Relaxed structures: InNiF6

In InNiF6, the spins of the Ni atoms were started parallel, alternating in sign from one plane of Ni to the next, or absent. Indices refer to the conventional cell of the ordered crystal (R-3). On the hexagonal axes of the simpler crystal in which Ni and In aren't told apart, (0001) is of the type {0001} and (10-10) is of the type {10-10}. The atoms, the lattice and the sizes of the moments relaxed in each state.

InNiF6 (R-3), spins ferromagnetic, relaxed in PBEsol (our DFT code):
{"group": "R-3", "cell": {"a": 5.056, "c": 13.631}, "sites": [["F", "18f", 0.018, 0.309, 0.0791], ["In", "3b", 0, 0, 0.5], ["Ni", "3a", 0, 0, 0]]}

InNiF6 (R-3), spins alternating (0001) planes, relaxed in PBEsol (our DFT code):
{"group": "R-3", "cell": {"a": 5.047, "c": 13.647}, "sites": [["F", "18f", 0.0162, 0.309, 0.079], ["In", "3b", 0, 0, 0.5], ["Ni", "3a", 0, 0, 0]]}

InNiF6 (started in R-3), spins alternating (10-10) planes, relaxed in PBEsol (our DFT code):
{"group": "P-1", "cell": {"a": 4.951, "b": 5.056, "c": 5.319, "alpha": 63.43, "beta": 63.63, "gamma": 60.99}, "sites": [["F", "2i", 0.0979, 0.3749, 0.7594], ["F", "2i", 0.2242, 0.9142, 0.2335], ["F", "2i", 0.3794, 0.7677, 0.7621], ["In", "1h", 0.5, 0.5, 0.5], ["Ni", "1a", 0, 0, 0]]}

InNiF6 (started in R-3), spins alternating (10-11) planes, relaxed in PBEsol (our DFT code):
{"group": "P-1", "cell": {"a": 5.047, "b": 5.048, "c": 5.396, "alpha": 89.95, "beta": 62.13, "gamma": 60.05}, "sites": [["F", "2i", 0.1321, 0.0954, 0.2381], ["F", "2i", 0.1418, 0.2313, 0.7634], ["F", "2i", 0.4675, 0.6295, 0.7626], ["In", "1g", 0, 0.5, 0.5], ["Ni", "1a", 0, 0, 0]]}

InNiF6 (R-3), no spin, relaxed in PBEsol (our DFT code):
{"group": "R-3", "cell": {"a": 5.094, "c": 13.623}, "sites": [["F", "18f", 0.0241, 0.3088, 0.079], ["In", "3b", 0, 0, 0.5], ["Ni", "3a", 0, 0, 0]]}

InNiF6 (R-3), no spin, relaxed in LDA (CP2K):
{"group": "R-3", "cell": {"a": 4.812, "c": 13.582}, "sites": [["F", "18f", 0.0116, 0.3159, 0.9215], ["In", "3b", 0, 0, 0.5], ["Ni", "3a", 0, 0, 0]]}
